Relaxed structures from a DFT study of the (-103) twin boundary in monoclinic HfO2

They can include metastable forms and reference structures, such as a clean host or a free molecule. Learned potentials proposed many of the starting structures, and made any amorphous part.

One form of the boundary (78 Hf and 156 O atoms), relaxed in r2SCAN:
234
Lattice="5.1817 0 0 0 15.3828 0 -0.0723 -5.766 35.1168" pbc="T T T"
O 1.622 13.162 0.005
O 3.916 15.103 0.108
Hf 2.382 3.914 0.224
Hf 4.978 6.158 0.593
O 0.861 7.884 0.91
O 3.847 9.866 0.89
O 1.308 10.389 0.861
O 4.192 12.368 1.005
Hf 0.221 14.022 1.161
Hf 2.806 0.859 1.516
O 3.468 7.023 1.635
O 1.639 2.533 1.661
O 3.915 4.516 1.742
O 1.256 5.033 1.663
Hf 2.373 8.746 1.974
Hf 4.959 10.972 2.391
O 1.3 -0.222 2.573
O 4.243 1.715 2.644
O 0.974 12.651 2.679
Hf 0.218 3.424 2.822
O 3.823 14.602 2.852
Hf 2.814 5.698 3.168
O 1.708 7.391 3.398
O 3.927 9.398 3.419
O 1.297 9.924 3.446
O 3.617 11.89 3.744
Hf 2.341 13.47 3.867
Hf 4.997 0.395 4.171
O 1.357 4.536 4.223
O 0.992 2.058 4.284
O 4.274 6.53 4.26
O 3.878 4.029 4.365
Hf 0.229 8.289 4.555
Hf 2.851 10.425 5.041
O 1.339 -0.663 5.211
O 3.578 1.316 5.308
Hf 2.376 3.014 5.451
O 1.548 12.153 5.509
O 4.037 14.138 5.711
Hf 5.035 5.167 5.761
O 1.025 6.818 5.815
O 3.906 8.823 5.868
O 1.409 9.328 5.943
Hf 2.677 0.044 6.663
O 3.946 11.392 6.698
O 1.395 4.224 6.823
Hf 2.465 7.749 6.831
Hf 0.226 12.98 6.814
O 1.432 1.667 6.91
O 3.996 3.491 7.023
O 3.734 6.082 6.97
O 1.567 -1.08 7.968
O 3.903 0.609 8.289
Hf 2.785 4.718 8.289
O 1.68 6.546 8.313
Hf 0.088 2.192 8.376
Hf 2.993 11.08 8.448
O 2.696 9.058 8.452
O 1.143 11.798 8.558
O 4.041 13.146 8.679
O 1.437 1.182 9.614
O 3.845 3.271 9.612
O 1.214 3.766 9.599
Hf 2.729 -0.483 9.753
O 3.598 5.83 9.843
Hf 2.356 7.515 9.929
O 3.884 10.987 10.267
Hf 0.071 12.476 10.281
Hf 4.949 4.786 10.904
O 0.953 6.432 10.873
O 1.293 8.959 10.921
Hf 2.321 2.552 11.031
O 3.818 8.418 11.003
O 3.537 0.848 11.13
O 1.205 -1.196 11.155
O 3.828 -1.661 11.268
O 1.526 11.649 11.447
Hf 2.779 9.971 11.886
O 0.922 1.609 12.221
O 3.811 3.567 12.236
O 1.315 4.095 12.33
Hf 0.172 7.832 12.255
Hf 4.923 -0.043 12.408
O 4.273 6.052 12.504
Hf 2.333 13.065 12.804
O 3.593 11.464 13.116
O 1.685 6.938 13.358
O 3.917 8.944 13.446
O 1.282 9.443 13.419
Hf 2.76 5.214 13.5
Hf 0.175 2.97 13.738
O 3.831 -1.214 13.894
O 1.293 -0.692 13.89
O 4.19 1.27 13.886
O 0.946 12.186 14.052
Hf 4.95 10.522 14.448
O 1.623 2.085 14.848
Hf 2.353 8.259 14.848
O 3.885 4.038 14.882
O 1.209 4.587 14.977
Hf 2.765 0.395 15.067
O 3.446 6.537 15.088
Hf 0.189 -1.825 15.45
O 4.207 11.897 15.827
O 0.856 7.404 15.923
O 3.811 9.393 15.969
O 1.272 9.902 15.982
Hf 4.939 5.679 16.114
Hf 2.342 3.447 16.38
O 3.865 -0.752 16.53
O 1.217 -0.23 16.552
O 3.469 1.737 16.569
O 1.621 -2.727 16.653
Hf 2.775 10.987 17.039
O 0.864 2.582 17.449
Hf 0.174 8.744 17.428
O 3.807 4.532 17.511
O 1.303 5.084 17.606
Hf 4.935 0.873 17.689
O 4.245 7.035 17.668
Hf 2.334 -1.37 18.078
O 1.64 7.88 18.548
O 3.488 12.343 18.463
O 3.893 9.846 18.565
O 1.245 10.368 18.587
Hf 2.768 6.17 18.737
Hf 0.171 3.938 19.003
O 3.838 -0.285 19.135
O 1.299 0.224 19.147
O 4.253 2.213 19.194
O 0.903 -2.28 19.29
Hf 4.92 11.442 19.667
O 1.663 3.08 20.028
Hf 2.344 9.221 20.05
O 3.9 5.03 20.14
O 1.224 5.579 20.235
Hf 2.757 1.358 20.268
O 3.487 7.532 20.269
Hf 0.159 -0.905 20.668
O 4.164 -2.57 21.065
O 0.919 8.347 21.231
O 3.816 10.309 21.227
O 1.279 10.831 21.223
Hf 4.935 6.647 21.378
Hf 2.349 4.403 21.617
O 3.828 0.173 21.698
O 1.193 0.673 21.67
O 3.424 2.678 21.759
O 1.517 -1.847 22.001
Hf 2.777 -3.448 22.313
O 0.836 3.565 22.613
Hf 0.186 9.66 22.709
O 3.795 5.521 22.786
Hf 4.937 1.784 22.862
O 1.298 6.049 22.881
O 4.188 8.008 22.895
Hf 2.33 -0.354 23.231
O 3.583 -2.033 23.67
O 1.282 11.278 23.849
O 1.573 8.769 23.987
O 3.904 10.812 23.962
O 1.292 1.199 24.114
Hf 2.789 7.065 24.086
O 3.816 0.657 24.196
O 4.157 3.184 24.244
Hf 0.16 4.83 24.213
Hf 5.039 -2.859 24.836
O 1.225 -1.371 24.85
Hf 2.754 2.102 25.187
O 1.511 3.787 25.274
Hf 2.38 10.1 25.364
O 3.895 5.851 25.518
O 1.264 6.346 25.505
O 3.673 8.435 25.502
O 1.068 -3.529 26.438
O 3.966 -2.181 26.559
Hf 2.116 -1.463 26.668
O 2.413 0.559 26.665
Hf 5.021 7.424 26.741
O 3.429 3.071 26.804
Hf 2.324 4.898 26.828
O 1.206 9.008 26.828
O 3.543 10.697 27.148
O 1.376 3.535 28.147
O 1.113 6.126 28.094
O 3.677 7.949 28.207
Hf 4.883 -3.363 28.303
Hf 2.645 1.868 28.286
O 3.714 5.393 28.294
O 1.164 -1.775 28.418
Hf 2.432 9.573 28.454
O 3.7 0.289 29.174
O 1.203 0.794 29.249
O 4.084 2.798 29.302
O 1.072 -4.521 29.405
Hf 0.075 4.45 29.356
O 3.562 -2.536 29.607
Hf 2.734 6.602 29.666
O 1.532 8.3 29.808
O 3.77 10.28 29.906
Hf 2.259 -0.809 30.076
Hf 4.88 1.327 30.561
O 1.232 5.587 30.752
O 4.118 7.558 30.833
O 0.836 3.087 30.857
O 3.753 5.081 30.894
Hf 0.112 9.221 30.945
Hf 2.769 -3.853 31.25
O 1.493 -2.273 31.373
O 3.813 -0.307 31.67
O 1.183 0.219 31.698
O 3.401 2.225 31.719
Hf 2.295 3.919 31.949
O 1.286 -4.985 32.264
Hf 4.891 6.193 32.295
O 4.135 -3.034 32.437
O 0.867 7.902 32.473
O 3.809 9.839 32.543
Hf 0.15 -1.355 32.726
Hf 2.737 0.871 33.143
O 1.195 5.101 33.375
O 1.641 2.593 33.482
O 3.853 4.584 33.453
O 3.471 7.084 33.456
Hf 2.304 8.758 33.601
Hf 4.888 -4.405 33.955
O 0.917 -2.751 34.112
O 1.263 -0.25 34.227
O 4.248 1.733 34.207
O 3.802 -0.772 34.256
Hf 0.131 3.458 34.523
Hf 2.727 5.703 34.893
O 1.193 -5.487 35.009
O 3.487 -3.545 35.112

One form of the boundary (70 Hf and 140 O atoms), relaxed in r2SCAN:
210
Lattice="5.1817 0 0 0 15.3828 0 -0.0819 -5.9342 31.4789" pbc="T T T"
O 3.902 7.428 0.009
O 3.594 9.943 0.158
Hf 2.39 11.603 0.351
O 1.308 2.677 0.688
Hf 4.983 13.847 0.704
O 0.929 0.175 0.827
O 3.842 2.142 0.852
O 4.167 4.663 0.852
Hf 0.212 6.349 1.09
Hf 2.821 8.556 1.524
O 1.631 10.232 1.836
O 1.286 12.742 1.761
O 3.52 14.701 1.785
Hf 2.387 1.013 1.924
O 3.939 12.205 2
Hf 4.968 3.269 2.267
O 1.005 4.92 2.409
O 1.331 7.458 2.543
O 3.886 6.989 2.584
O 4.175 9.498 2.818
Hf 0.265 11.106 3.02
O 1.301 2.169 3.32
Hf 2.777 13.351 3.349
O 1.635 -0.322 3.427
O 3.938 1.675 3.47
O 3.712 4.217 3.567
Hf 2.366 5.854 3.588
Hf 4.863 8.225 4.249
O 1.23 12.362 4.365
O 4.217 14.294 4.408
Hf 0.238 0.588 4.555
O 0.919 9.803 4.624
O 3.702 11.742 4.828
Hf 2.785 2.748 4.911
O 1.601 4.412 4.942
O 3.733 6.506 5.056
O 1.184 6.981 5.086
O 3.527 8.9 5.632
Hf 0.004 5.314 5.839
Hf 5.032 12.978 5.827
O 1.175 1.876 5.94
O 1.076 -0.719 6.049
O 3.712 1.027 6.079
Hf 2.346 10.554 6.102
O 4.21 3.566 6.195
Hf 2.617 7.246 6.777
O 0.832 11.731 7.111
O 1.395 5.637 7.294
Hf 4.906 1.979 7.426
O 3.822 13.592 7.376
O 4.164 6.171 7.464
O 1.807 8.995 7.501
Hf 2.386 -0.395 7.569
O 3.433 11.052 7.848
O 1.054 -1.355 8.722
O 3.815 0.739 8.704
O 1.287 1.222 8.671
O 4.318 3.278 8.85
Hf 0.148 5.145 8.917
Hf 4.868 12.305 8.912
Hf 2.488 9.863 9.322
O 3.695 8.419 9.512
O 1.667 3.98 9.662
O 1.22 6.522 9.925
Hf 2.765 2.341 9.958
O 3.941 5.858 10.091
O 4.096 -1.664 10.222
Hf 0.192 -0.005 10.161
O 1.24 11.743 10.321
O 3.823 11.182 10.437
O 0.959 9.217 10.528
Hf 4.891 7.564 10.895
O 1.573 -0.903 11.329
O 3.909 1.079 11.295
O 1.231 1.61 11.328
Hf 2.338 5.383 11.26
O 3.357 3.546 11.542
Hf 2.742 12.79 11.54
Hf 0.197 10.589 11.924
O 0.773 4.454 12.242
O 4.176 8.968 12.284
O 1.264 6.951 12.437
Hf 4.943 2.721 12.514
O 3.764 6.461 12.455
Hf 2.345 0.465 12.796
O 3.515 -1.22 12.977
O 3.871 11.689 13.053
O 1.228 12.217 13.059
O 1.599 9.726 13.161
Hf 2.753 8.042 13.492
Hf 0.161 5.788 13.822
O 0.893 -0.424 13.93
O 3.814 1.542 13.908
O 1.306 2.077 13.946
O 4.317 4.025 14.11
Hf 4.911 -2.099 14.209
Hf 2.324 11.076 14.603
O 1.727 4.938 14.803
O 3.475 9.411 14.934
O 3.902 6.903 14.966
O 1.231 7.427 14.988
Hf 2.753 3.188 15.087
Hf 0.171 0.937 15.405
O 4.193 -0.75 15.671
O 3.818 12.149 15.727
O 1.282 -2.701 15.752
O 0.907 10.198 15.808
Hf 4.928 8.511 16.074
Hf 2.347 6.26 16.392
O 1.625 0.037 16.545
O 3.868 2.021 16.491
O 1.198 2.545 16.513
O 3.372 4.51 16.676
Hf 2.776 -1.627 16.876
Hf 0.189 11.547 17.27
O 0.783 5.423 17.369
O 3.794 7.371 17.533
O 4.207 9.872 17.549
O 1.286 7.907 17.571
Hf 4.939 3.66 17.657
Hf 2.347 1.406 17.987
O 3.501 -0.278 18.318
O 3.871 -2.768 18.42
O 1.229 -2.24 18.426
O 1.584 10.669 18.502
Hf 2.755 8.984 18.683
O 3.836 2.497 19.041
O 1.336 2.988 19.024
Hf 0.157 6.727 18.965
O 0.923 0.481 19.194
O 4.326 4.995 19.236
Hf 4.903 -1.141 19.555
Hf 2.357 -3.341 19.939
O 1.742 5.902 19.937
O 3.527 10.351 20.15
Hf 2.762 4.065 20.219
O 3.869 7.839 20.151
O 1.19 8.37 20.184
Hf 0.209 1.885 20.584
O 1.276 -1.734 21.042
O 4.141 0.232 20.951
O 3.859 -2.295 21.158
Hf 4.908 9.453 21.318
O 1.004 11.112 21.257
O 1.158 3.59 21.388
Hf 2.334 7.108 21.521
O 3.88 2.926 21.554
O 3.432 5.468 21.817
O 1.405 1.029 21.967
Hf 2.612 -0.414 22.157
Hf 0.232 -2.856 22.567
Hf 4.952 4.304 22.562
O 0.781 6.17 22.628
O 3.813 8.227 22.808
O 1.285 8.71 22.775
O 4.046 10.804 22.757
O 1.667 -1.603 23.631
Hf 2.714 9.843 23.91
O 3.293 0.454 23.978
O 0.935 3.278 24.015
O 1.277 -4.143 24.103
Hf 0.194 7.47 24.053
O 3.705 3.812 24.185
O 4.268 -2.282 24.368
Hf 2.483 2.203 24.702
O 0.89 5.883 25.284
Hf 2.754 -1.106 25.377
O 1.388 8.422 25.4
O 4.024 10.168 25.43
O 3.925 7.572 25.539
Hf 5.096 4.135 25.64
Hf 0.067 -3.53 25.652
O 1.572 0.548 25.847
O 3.916 2.467 26.393
O 1.367 2.942 26.423
O 3.499 5.036 26.537
Hf 2.315 6.7 26.567
O 1.398 -2.293 26.65
O 4.18 -0.354 26.855
Hf 4.862 8.861 26.923
O 0.882 -4.845 27.071
O 3.87 -2.914 27.114
Hf 0.237 1.223 27.23
Hf 2.734 3.595 27.891
O 1.388 5.231 27.912
O 1.162 7.773 28.009
Hf 2.323 -3.903 28.13
O 3.465 9.771 28.051
O 3.799 7.279 28.159
Hf 4.834 -1.657 28.459
O 0.925 -0.049 28.661
O 3.769 1.991 28.936
O 1.214 2.46 28.894
O 4.095 4.529 29.07
Hf 0.132 6.18 29.212
O 1.161 -2.757 29.479
O 3.469 -0.784 29.643
Hf 2.713 8.435 29.555
O 1.579 -5.253 29.693
O 3.814 -3.293 29.717
Hf 2.279 0.893 29.955
Hf 4.888 3.1 30.389
O 0.933 4.786 30.627
O 1.258 7.307 30.627
O 4.171 9.273 30.652
Hf 0.116 -4.399 30.774
O 3.792 6.772 30.791
Hf 2.71 -2.155 31.128
O 1.505 -0.495 31.321
O 1.197 2.021 31.47

One form of the boundary (74 Hf and 148 O atoms), relaxed in r2SCAN:
222
Lattice="5.1817 0 0 0 15.3828 0 -1.6907 -5.7766 33.2394" pbc="T T T"
O 3.502 5.452 0.045
O 1.259 7.427 0.049
Hf 2.815 11.635 0.18
Hf 0.23 13.87 0.555
O 4.275 0.163 0.92
O 3.836 2.65 0.933
O 1.311 2.128 0.989
O 0.933 4.628 0.962
Hf 4.959 6.322 1.146
Hf 2.39 8.577 1.457
O 3.916 12.783 1.641
O 3.527 10.283 1.657
O 1.265 12.259 1.665
O 1.687 14.752 1.711
Hf 2.816 1.047 2.083
Hf 0.195 3.258 2.442
O 0.922 9.445 2.535
O 4.205 4.953 2.608
O 3.846 7.469 2.575
O 1.317 6.935 2.668
Hf 4.988 11.164 2.775
Hf 2.388 13.407 3.164
O 3.508 -0.311 3.552
O 1.261 1.654 3.633
O 3.912 2.173 3.576
O 1.545 4.164 3.653
Hf 2.782 5.8 3.758
Hf 0.209 8.097 4.049
O 4.24 9.789 4.192
O 1.376 11.813 4.235
O 3.902 12.312 4.248
O 0.926 14.305 4.351
Hf -0.237 0.576 4.772
Hf 2.351 2.751 5.118
O 3.547 4.428 5.145
O 1.648 9.065 5.117
O 3.949 6.945 5.19
O 1.291 6.496 5.32
Hf 2.855 10.745 5.326
Hf 0.28 12.999 5.797
O 4.24 -0.806 6.229
O 1.282 1.151 6.279
O 3.824 1.698 6.257
Hf -0.205 5.24 6.312
O 1.06 3.704 6.374
Hf 2.487 7.769 6.515
O 3.77 9.284 6.692
O 1.331 11.301 6.73
O 3.981 11.861 6.84
O 1.647 13.835 7.078
Hf 2.809 0.156 7.547
O 3.991 3.985 7.663
Hf 0.106 2.308 7.809
O 1.207 8.659 7.946
Hf -0.115 10.287 7.913
O 2.956 6.532 8.041
O 0.289 6.069 8.099
Hf 2.513 12.381 8.295
O 4.336 0.833 8.83
O 1.788 1.502 8.863
O 3.452 10.663 9.086
O 3.124 -1.31 9.164
O 0.98 11.473 9.206
Hf 1.464 7.107 9.342
Hf 4.118 5.018 9.409
O 0.122 3.365 9.639
O 2.64 4.139 10.453
O 0.749 8.587 10.554
Hf 1.97 10.305 10.633
Hf 1.575 2.419 10.715
O 0.346 6.004 10.699
O 3.013 6.617 10.675
Hf 4.167 -0.273 10.762
O 0.275 -1.6 11.089
O 3.387 9.228 11.558
O 2.979 11.792 11.58
O 0.372 1.135 11.837
O 0.545 11.126 11.756
Hf 4.539 7.628 11.873
O 2.74 -0.829 12.068
O 3.054 1.738 12.054
Hf 1.97 5.379 12.131
O 0.879 3.666 12.31
Hf 1.464 12.88 12.47
Hf 4.124 10.717 12.973
O 3.487 4.507 13.093
Hf -0.659 2.741 13.249
O 0.536 6.447 13.256
O 3.035 6.978 13.306
O 0.039 8.921 13.326
Hf 1.984 0.524 13.53
O 0.79 -1.091 13.867
O 2.637 9.77 14.104
O 0.391 11.805 14.117
O 3.049 12.288 14.076
Hf 1.54 8.095 14.431
O 0.48 1.616 14.621
O 3.406 -0.305 14.718
O 2.989 2.185 14.738
Hf 4.146 5.826 14.724
O 0.002 4.09 14.909
Hf -0.64 -2 15.116
Hf 1.96 11.15 15.538
O 2.597 5.005 15.711
Hf 1.542 3.262 15.899
O 0.39 6.929 15.863
O 3.065 7.481 15.94
O 0.84 9.43 15.913
Hf 4.117 1.04 16.209
O 0.065 -0.636 16.54
O 3.015 -2.634 16.608
O 0.476 12.24 16.631
O 3.426 10.242 16.699
Hf -0.626 8.566 17.03
O 2.651 0.176 17.327
O 0.426 2.125 17.3
Hf 1.949 6.344 17.341
O 3.101 2.677 17.377
O 0.894 4.601 17.529
Hf 1.531 -1.543 17.701
Hf 4.131 11.607 18.123
O 3.489 5.516 18.331
Hf -0.655 3.78 18.515
O 0.502 7.421 18.502
O 0.085 9.911 18.521
O 3.011 7.99 18.618
Hf 1.951 1.511 18.809
O 3.1 -2.198 19.122
O 0.854 -0.164 19.135
O 0.442 -2.682 19.163
O 2.701 10.697 19.372
Hf 1.507 9.082 19.71
O 3.452 0.685 19.913
O 0.456 2.628 19.934
O 2.955 3.16 19.983
Hf 4.15 6.865 19.99
O 0.004 5.099 20.147
Hf -0.633 -1.111 20.266
Hf 2.027 -3.274 20.769
O 2.612 5.94 20.93
Hf 1.521 4.227 21.108
O 0.437 7.868 21.186
O 0.751 10.435 21.171
Hf -1.048 1.978 21.366
O 3.119 8.472 21.402
O 2.946 -1.52 21.483
O 0.512 -2.186 21.659
O 0.104 0.378 21.682
O 3.216 11.206 22.151
O 3.145 3.602 22.541
Hf 1.916 7.187 22.525
Hf -0.676 9.879 22.478
Hf 1.521 -0.699 22.607
O 0.479 2.99 22.564
O 2.742 1.019 22.685
O 0.851 5.467 22.787
O 3.369 6.242 23.601
Hf -0.627 4.588 23.831
Hf 2.027 2.499 23.897
O 2.511 -1.867 24.034
O 0.367 10.916 24.075
O 0.04 -1.057 24.153
O 1.703 8.105 24.376
O -0.845 8.774 24.409
Hf 0.978 -2.775 24.945
O 3.202 3.537 25.141
O 0.535 3.074 25.198
Hf 3.606 -0.681 25.326
O 2.284 0.948 25.294
Hf 3.385 7.298 25.43
O -0.5 5.621 25.577
Hf 0.682 9.45 25.692
O 1.844 -4.229 26.161
O -0.49 -2.255 26.399
O 2.16 -1.695 26.51
O -0.279 0.322 26.548
Hf 1.004 1.837 26.724
Hf 3.696 4.366 26.927
O 2.432 5.903 26.865
O -0.333 7.909 26.983
O 2.209 8.455 26.96
O -0.749 10.412 27.011
Hf 3.211 -3.393 27.443
Hf 0.636 -1.139 27.914
O 2.2 3.11 27.919
O -0.458 2.661 28.049
O 1.843 0.541 28.123
O -0.056 5.178 28.094
Hf 1.14 6.855 28.121
Hf 3.728 9.03 28.468
O 2.565 -4.699 28.888
O -0.411 -2.706 28.992
O 2.115 -2.207 29.005
O -0.749 -0.182 29.047
Hf 3.282 1.509 29.19
Hf 0.709 3.806 29.481
O 1.946 5.442 29.587
O 2.23 7.952 29.607
O -0.421 7.433 29.664
O -0.017 9.917 29.687
Hf 1.103 -3.801 30.076
Hf -1.496 -1.558 30.465
O 2.174 2.671 30.571
O -0.714 4.654 30.631
O 2.569 0.162 30.704
O -0.355 2.137 30.664
Hf 3.296 6.348 30.797
Hf 0.675 8.559 31.156
O 1.804 -5.146 31.528
O -0.425 -3.177 31.599
O 2.226 -2.653 31.575
O -0.036 -0.677 31.582
Hf 1.101 1.029 31.782
Hf -1.468 3.284 32.093
O 2.559 4.978 32.277
O -0.345 6.956 32.306
O 2.18 7.479 32.25
O -0.784 9.443 32.319
Hf 3.261 -4.263 32.684
Hf 0.676 -2.028 33.06
O 2.232 2.18 33.19
O -0.011 4.154 33.194
